Relaxed surfaces of N2Ti6Fe5Cr (P4mm)

Miller indices refer to the conventional cell with roughly a = 3.0 Å, c = 19.3 Å. A slab's termination, or an adsorbate's site, needn't be the most stable one. Unless it was free, the lattice is the bulk crystal's, which may come from another functional.

A (001) slab (2 Cr, 10 Fe, 4 N and 12 Ti atoms, net moment 0.4 μB), relaxed in r2SCAN with the first 21 atoms held:
28
Lattice="2.987 0 0 0 2.987 0 0 0 51.542" pbc="T T F"
Fe 1.493 1.493 11.785
Fe 0 0 13.107
Cr 1.493 1.493 14.541
Fe 0 0 15.925
Ti 1.493 1.493 17.58
Fe 0 0 19.113
Ti 1.493 1.493 20.514
N 1.493 1.493 22.561
Ti 0 0 22.678
Ti 1.493 1.493 24.63
N 0 0 24.748
Ti 0 0 26.794
Fe 1.493 1.493 28.164
Ti 0 0 29.694
Fe 1.493 1.493 31.229
Fe 0 0 32.551
Cr 1.493 1.493 33.985
Fe 0 0 35.369
Ti 1.493 1.493 37.024
Fe 0 0 38.557
Ti 1.493 1.493 39.959
Ti 0 0 7.373
Fe 1.493 1.493 8.707
Ti 0 0 10.26
Ti 0 0 42.019
N 1.493 1.493 42.058
Ti 1.493 1.493 44.017
N 0 0 44.173

A (001) slab (2 Cr, 10 Fe, 4 N and 12 Ti atoms, net moment 0.4 μB), relaxed in r2SCAN with the first 21 atoms held:
28
Lattice="2.987 0 0 0 2.987 0 0 0 51.5423" pbc="T T F"
Ti 0 0 11.584
Fe 1.493 1.493 12.953
Ti 0 0 14.483
Fe 1.493 1.493 16.018
Fe 0 0 17.34
Cr 1.493 1.493 18.775
Fe 0 0 20.158
Ti 1.493 1.493 21.814
Fe 0 0 23.346
Ti 1.493 1.493 24.748
N 1.493 1.493 26.794
Ti 0 0 26.911
Ti 1.493 1.493 28.864
N 0 0 28.981
Ti 0 0 31.028
Fe 1.493 1.493 32.397
Ti 0 0 33.927
Fe 1.493 1.493 35.463
Fe 0 0 36.785
Cr 1.493 1.493 38.219
Fe 0 0 39.603
N 1.493 1.493 7.374
Ti 0 0 7.531
N 0 0 9.491
Ti 1.493 1.493 9.525
Ti 1.493 1.493 41.251
Fe 0 0 42.8
Ti 1.493 1.493 44.154
